Relaxed structures from a DFT study of an O vacancy holding one H in amorphous InGaZnO4 (cooled at 3 K/ps)

They can include metastable forms and reference structures, such as a clean host or a free molecule. Learned potentials proposed many of the starting structures, and made any amorphous part.

A periodic cell (Ga24HIn24O95Zn24, charge +1), relaxed in HSE06:
168
Lattice="12.8775 0 0 0 12.8775 0 0 0 12.8775" pbc="T T T"
O 5.316 4.416 0.384
O 0.959 10.593 0.352
O 5.473 1.501 0.489
O 10.612 10.74 0.458
O 11.073 7.194 0.645
O 8.355 8.933 0.58
O 10.077 1.141 0.692
Zn 11.828 0.621 1
Zn 9.197 12.206 0.974
In 3.314 4.713 1.069
O 5.873 8.555 1.12
O 9.699 4.487 1.246
Ga 7.601 7.292 1.214
Zn 10.231 8.886 1.153
In 3.451 11.314 1.304
Zn 12.25 10.74 1.447
In 2.333 8.139 1.455
O 0.733 1.29 1.564
O 5.568 11.624 1.562
In 8.854 2.523 1.794
O 3.641 6.619 1.764
In 7.055 10.203 1.818
Ga 6.116 0.51 1.862
O 1.466 4.223 1.889
Ga 10.461 6.009 1.899
Zn 6.103 4.681 2.211
O 7.874 0.667 2.256
O 9.191 7.296 2.496
O 0.734 7.544 2.528
O 6.664 6.466 2.579
O 3.523 9.376 2.614
O 8.782 11.044 2.567
Ga 0.986 2.692 2.75
O 11.927 12.287 2.693
O 7.176 3.284 2.801
O 11.558 9.443 2.788
Zn 0.619 5.642 2.939
In 5.028 7.772 2.934
Zn 1.037 12.642 2.943
O 4.269 4.216 3.094
O 11.582 5.439 3.212
O 5.2 1.018 3.38
O 2.442 2.054 3.747
Ga 4.24 2.499 3.658
O 9.86 2.626 3.745
Ga 0 8.621 3.773
O 6.694 9.067 3.791
In 10.532 10.947 3.786
Zn 8.131 12.587 3.886
O 12.488 2.721 3.963
Zn 11.19 1.167 4.154
In 2.898 10.845 4.201
Ga 10.905 4.133 4.326
In 8.476 7.939 4.29
Zn 3.503 5.322 4.617
O 1.633 5.623 4.603
O 1.115 9.865 4.601
In 7.902 3.335 4.684
O 6.586 11.776 4.681
O 9.864 12.659 4.74
O 0.879 0.084 4.841
O 4.68 6.939 4.834
O 9.242 4.899 4.91
O 9.492 9.597 5.025
Ga 6.147 10.128 5.254
Ga 2.341 1.149 5.395
O 12.509 7.879 5.429
In 5.657 0.521 5.517
O 4.388 2.243 5.549
O 4.314 9.941 5.526
O 3.508 12.56 5.543
O 7.63 1.495 5.644
O 6.318 4.508 5.662
Ga 0.994 6.701 5.873
Zn 12.803 2.717 6.037
O 11.747 4.29 5.999
Ga 6.016 6.301 5.995
O 7.728 7.094 6.008
O 11.842 10.69 6.24
O 11.403 1.265 6.287
Zn 3.905 8.215 6.388
Ga 0.54 9.434 6.418
Ga 5.025 3.581 6.644
O 3.748 4.859 6.587
Zn 8.898 5.499 6.644
In 12.76 12.599 6.642
In 9.375 0.832 6.653
O 2.021 8.068 6.659
Ga 10.07 10.251 6.656
O 1.446 1.882 6.825
O 6.853 9.874 6.947
O 1.468 11.046 7.214
O 5.363 7.315 7.405
O 0.667 5.835 7.49
In 3.458 11.783 7.518
O 9.476 11.809 7.526
O 5.601 12.64 7.512
Ga 11.83 5.129 7.615
Zn 7.731 8.294 7.69
O 9.595 8.963 7.831
O 10.27 6.03 7.942
O 5.788 2.748 8.049
Zn 2.528 5.077 8.027
O 9.127 2.417 8.109
O 7.752 4.945 8.166
Ga 6.208 11.009 8.243
O 0.015 8.854 8.287
Zn 1.245 7.408 8.742
O 0.148 0.146 8.776
O 3.267 0.507 8.826
Ga 7.466 3.216 8.768
O 4.496 10.465 8.786
Zn 1.723 1.654 8.884
O 11.983 3.792 8.894
In 0.494 10.89 9.076
O 3.043 6.655 9.201
In 5.275 1.07 9.275
Ga 10.299 3.198 9.297
O 2.337 3.665 9.345
Ga 8.935 6.021 9.356
In 5.194 6.795 9.371
O 7.482 7.327 9.439
In 10.975 8.727 9.356
Ga 9.289 11.373 9.353
O 7.431 11.588 9.434
O 11.396 10.842 9.528
O 7.13 1.983 10.162
O 9.207 4.414 10.238
O 5.266 4.887 10.266
O 0.585 6.277 10.346
O 1.882 10.368 10.444
In 11.91 0.684 10.494
O 10.063 7.156 10.49
O 9.35 9.854 10.518
O 9.959 12.674 10.495
Ga 3.723 3.903 10.589
In 0.524 4.122 10.628
Zn 3.787 10.904 10.613
O 0.761 2.02 10.861
O 10.547 2.275 10.878
O 5.073 12.438 10.893
O 4.449 2.272 11.011
Zn 2.565 6.6 11.151
In 8.154 8.349 11.28
O 12.219 8.907 11.273
O 6.397 9.53 11.28
Zn 6.79 11.411 11.3
O 4.633 7.287 11.429
In 8.67 1.127 11.465
Zn 10.889 10.73 11.486
In 11.907 6.802 11.688
Ga 1.063 9.395 11.745
O 2.647 4.705 11.905
O 11.885 4.717 11.955
Zn 5.845 5.783 12.004
Ga 4.394 0.761 12.115
Zn 6.251 2.926 12.25
In 9.949 4.007 12.15
O 12.638 12.631 12.227
Ga 5.092 8.835 12.332
O 7.56 6.57 12.396
O 1.727 7.848 12.422
Zn 1.31 1.023 12.472
O 3.745 10.062 12.483
O 7.816 12.418 12.502
O 8.163 2.849 12.608
H 0.698 11.446 12.74
O 2.919 0.058 12.86

A periodic cell (Ga24HIn24O95Zn24, charge +1), relaxed in r2SCAN:
168
Lattice="12.8775 0 0 0 12.8775 0 0 0 12.8775" pbc="T T T"
O 2.948 0.023 0.057
O 5.664 1.459 0.346
O 5.318 4.442 0.346
O 10.661 10.751 0.499
O 10.002 1.153 0.647
O 11.105 7.254 0.648
O 8.335 8.867 0.662
O 1.244 10.251 0.725
Zn 11.748 0.588 0.821
In 3.288 4.789 1.038
In 3.537 11.157 1.027
Zn 9.195 12.172 0.988
Ga 7.811 7.144 1.245
O 5.645 8.677 1.18
Zn 10.259 8.942 1.175
H 3.486 2.584 1.303
O 9.72 4.557 1.277
O 0.635 1.291 1.419
Zn 12.402 10.77 1.376
In 2.141 8.352 1.499
O 5.569 11.644 1.464
Ga 6.148 0.513 1.818
In 8.836 2.571 1.765
O 1.374 4.31 1.821
O 3.489 6.791 1.775
In 6.995 10.15 1.841
Ga 10.584 6.035 1.9
Zn 6.07 4.663 2.168
O 7.893 0.682 2.281
O 6.693 6.448 2.521
Ga 0.972 2.728 2.572
O 9.266 7.247 2.558
O 0.674 7.508 2.612
O 8.718 11.021 2.56
O 11.749 12.279 2.579
O 3.273 9.885 2.667
Ga 4.023 2.468 2.837
O 7.17 3.305 2.771
O 11.542 9.452 2.77
In 5.029 7.676 2.918
Zn 0.668 5.641 2.997
O 4.269 4.316 3.075
Zn 0.468 0.27 3.153
O 5.139 1.104 3.264
O 11.614 5.429 3.273
O 2.393 2.088 3.653
In 10.485 10.939 3.747
O 9.82 2.767 3.776
Ga 12.73 8.549 3.828
O 6.641 9.018 3.811
O 12.583 2.285 3.861
Zn 8.066 12.546 3.891
Zn 10.931 1.228 4.187
In 8.46 7.902 4.33
Ga 10.716 4.311 4.402
In 2.717 10.849 4.499
Zn 3.505 5.218 4.634
O 6.474 11.761 4.593
In 7.801 3.362 4.688
O 1.623 5.52 4.668
O 1.021 9.732 4.653
O 1.265 12.587 4.717
O 9.782 12.636 4.749
O 4.633 6.926 4.832
O 9.092 5.036 4.925
O 9.507 9.569 5.032
Ga 2.585 1.224 5.314
Ga 6.082 10.118 5.252
In 5.646 0.586 5.44
O 12.414 7.789 5.497
O 3.641 12.514 5.497
O 7.626 1.492 5.618
O 4.267 9.896 5.642
O 4.258 2.157 5.658
O 6.259 4.486 5.687
Zn 12.801 2.663 5.879
Ga 0.965 6.654 5.882
O 11.725 4.223 5.951
Ga 5.959 6.285 6.017
O 7.667 7.11 6.055
O 11.404 1.208 6.239
O 11.851 10.716 6.276
Zn 3.857 8.171 6.464
Ga 0.459 9.389 6.465
O 1.371 1.672 6.648
Ga 4.943 3.523 6.64
O 3.744 4.885 6.619
In 0.039 12.638 6.56
In 9.351 0.822 6.725
Zn 8.782 5.505 6.711
O 1.971 8.017 6.707
Ga 10.067 10.258 6.662
O 6.898 9.892 6.9
O 1.524 11.019 7.177
O 5.349 7.327 7.42
O 0.64 5.777 7.493
In 3.53 11.761 7.492
O 9.4 11.778 7.52
O 5.653 12.651 7.497
Ga 11.814 5.063 7.606
Zn 7.733 8.324 7.709
O 10.249 5.969 7.925
O 9.611 8.973 7.867
Zn 2.502 5.072 8.042
O 9.071 2.488 8.105
O 5.776 2.752 8.055
O 7.65 5.027 8.225
Ga 6.267 11.018 8.211
O 0.019 8.884 8.33
O 0.199 0.19 8.719
Zn 1.243 7.394 8.733
O 4.558 10.421 8.749
O 3.265 0.487 8.787
Ga 7.403 3.292 8.821
Zn 1.724 1.618 8.918
O 11.971 3.735 8.89
In 0.515 10.945 9.068
O 3.069 6.632 9.202
In 5.268 1.067 9.266
Ga 10.263 3.207 9.325
O 2.312 3.62 9.315
Ga 8.97 6.085 9.381
In 5.245 6.714 9.361
In 10.997 8.8 9.417
Ga 9.302 11.401 9.387
O 7.518 7.382 9.468
O 11.404 10.956 9.541
O 7.434 11.536 9.471
O 9.861 0.07 10.195
O 7.073 2.08 10.246
O 9.183 4.46 10.236
O 5.308 4.795 10.266
O 0.582 6.267 10.272
In 11.865 0.723 10.384
O 10.12 7.196 10.521
O 1.886 10.519 10.486
Zn 3.823 10.89 10.505
Ga 3.698 3.89 10.58
O 9.437 9.935 10.621
In 0.516 4.098 10.656
O 0.77 1.96 10.862
O 10.592 2.379 10.95
O 5.061 12.421 10.899
O 4.345 2.225 10.981
Zn 2.568 6.63 11.137
In 8.236 8.384 11.32
O 12.31 9.043 11.319
Zn 6.785 11.417 11.327
O 4.695 7.193 11.416
O 6.459 9.519 11.358
In 8.699 1.196 11.516
Zn 11.117 10.777 11.544
In 12.099 6.905 11.747
Ga 1.187 9.514 11.846
O 2.613 4.728 11.862
O 11.939 4.8 12.01
Zn 5.956 5.748 11.986
Ga 4.4 0.77 12.129
Zn 6.277 2.968 12.108
O 12.487 12.531 12.094
In 9.967 4.139 12.153
Ga 5.115 8.746 12.292
O 3.708 9.914 12.263
Zn 1.264 0.794 12.394
O 7.673 6.522 12.393
O 1.643 7.79 12.393
O 7.901 12.398 12.46
O 8.18 2.967 12.608

A periodic cell (Ga24HIn24O95Zn24, charge +1), relaxed in HSE06:
168
Lattice="12.8775 0 0 0 12.8775 0 0 0 12.8775" pbc="T T T"
O 2.957 0.031 0.046
O 5.31 4.45 0.339
O 5.65 1.457 0.357
O 10.648 10.746 0.502
O 11.086 7.231 0.646
O 10.002 1.162 0.654
O 8.325 8.846 0.688
O 1.221 10.243 0.705
Zn 11.747 0.593 0.833
In 3.555 11.175 1.013
Zn 9.171 12.185 0.973
In 3.289 4.8 1.055
Ga 7.849 7.114 1.239
O 5.572 8.722 1.201
Zn 10.262 8.932 1.167
H 3.48 2.589 1.304
O 9.711 4.552 1.255
O 0.638 1.305 1.422
Zn 12.394 10.768 1.371
In 2.141 8.376 1.506
O 5.576 11.645 1.479
Ga 6.144 0.513 1.823
In 8.836 2.567 1.759
O 1.387 4.319 1.847
O 3.47 6.799 1.8
In 6.98 10.132 1.831
Ga 10.58 6.013 1.902
Zn 6.068 4.636 2.158
O 7.886 0.688 2.278
O 6.681 6.432 2.458
O 8.688 11.026 2.544
Ga 0.984 2.731 2.573
O 9.26 7.211 2.588
O 0.677 7.541 2.62
O 3.202 9.962 2.645
O 11.756 12.281 2.58
Ga 4.021 2.464 2.842
O 7.194 3.311 2.777
O 11.535 9.458 2.78
In 5.049 7.636 2.903
Zn 0.668 5.669 3.002
O 4.271 4.308 3.076
Zn 0.47 0.283 3.162
O 5.145 1.111 3.27
O 11.611 5.397 3.261
O 2.398 2.081 3.659
In 10.454 10.951 3.696
O 9.832 2.756 3.757
Ga 12.737 8.576 3.84
O 6.661 9.012 3.802
O 12.598 2.264 3.856
Zn 8.055 12.553 3.888
Zn 10.927 1.219 4.181
In 8.48 7.953 4.333
Ga 10.721 4.29 4.404
In 2.714 10.854 4.503
Zn 3.502 5.22 4.64
O 6.476 11.764 4.617
In 7.805 3.345 4.688
O 1.627 5.558 4.669
O 1.022 9.745 4.68
O 1.278 12.582 4.719
O 9.778 12.62 4.74
O 4.667 6.908 4.818
O 9.1 4.977 4.953
O 9.54 9.592 5.028
Ga 6.074 10.111 5.235
Ga 2.589 1.212 5.315
In 5.646 0.579 5.452
O 12.421 7.802 5.5
O 3.642 12.5 5.52
O 7.636 1.486 5.621
O 4.268 9.855 5.569
O 4.267 2.138 5.667
O 6.269 4.479 5.695
Zn 12.798 2.64 5.866
O 11.737 4.212 5.948
Ga 0.966 6.671 5.892
Ga 5.985 6.281 6.007
O 7.688 7.115 6.033
O 11.406 1.181 6.226
O 11.883 10.727 6.335
Zn 3.865 8.161 6.442
Ga 0.471 9.392 6.483
O 1.371 1.651 6.645
Ga 4.947 3.517 6.633
O 3.727 4.851 6.616
In 0.057 12.639 6.569
In 9.361 0.815 6.715
Zn 8.799 5.514 6.714
O 1.976 8.022 6.714
Ga 10.098 10.283 6.66
O 6.863 9.882 6.895
O 1.534 11.035 7.206
O 5.342 7.289 7.416
O 0.637 5.784 7.495
In 3.51 11.812 7.518
O 9.412 11.79 7.522
O 5.647 12.672 7.509
Ga 11.818 5.057 7.598
Zn 7.753 8.338 7.703
O 10.262 5.968 7.926
O 9.626 8.994 7.853
O 5.784 2.755 8.049
Zn 2.502 5.067 8.049
O 9.091 2.466 8.105
O 7.683 5.005 8.232
Ga 6.249 11.029 8.193
O 0.02 8.88 8.341
O 0.183 0.182 8.733
Zn 1.232 7.384 8.747
O 4.536 10.455 8.732
O 3.269 0.525 8.805
Ga 7.421 3.269 8.796
O 11.972 3.741 8.889
Zn 1.707 1.62 8.953
In 0.499 10.941 9.068
O 3.057 6.63 9.212
In 5.269 1.091 9.268
Ga 10.27 3.208 9.32
O 2.304 3.635 9.346
Ga 8.975 6.074 9.379
In 5.221 6.715 9.357
In 10.992 8.801 9.407
Ga 9.301 11.39 9.384
O 7.435 11.499 9.45
O 7.533 7.378 9.455
O 11.401 10.936 9.551
O 9.869 0.033 10.23
O 7.087 2.073 10.225
O 9.216 4.462 10.242
O 5.289 4.819 10.267
O 0.575 6.263 10.304
In 11.862 0.71 10.398
O 10.129 7.196 10.503
O 1.857 10.521 10.488
Zn 3.798 10.914 10.494
Ga 3.695 3.904 10.602
O 9.43 9.913 10.611
In 0.506 4.1 10.656
O 0.755 1.968 10.865
O 10.585 2.358 10.931
O 5.061 12.446 10.88
O 4.367 2.248 10.989
Zn 2.557 6.623 11.151
In 8.223 8.377 11.31
O 12.297 9.012 11.323
Zn 6.778 11.429 11.303
O 4.719 7.223 11.399
O 6.482 9.528 11.402
In 8.695 1.192 11.499
Zn 11.093 10.756 11.544
In 12.034 6.883 11.721
Ga 1.166 9.506 11.843
O 2.623 4.735 11.889
O 11.925 4.784 11.997
Zn 5.948 5.766 11.988
Ga 4.403 0.781 12.121
Zn 6.273 2.96 12.119
O 12.481 12.544 12.104
In 9.973 4.1 12.15
O 3.737 9.964 12.243
Ga 5.109 8.767 12.293
Zn 1.257 0.797 12.406
O 7.679 6.533 12.38
O 1.708 7.825 12.4
O 7.89 12.415 12.44
O 8.182 2.949 12.599
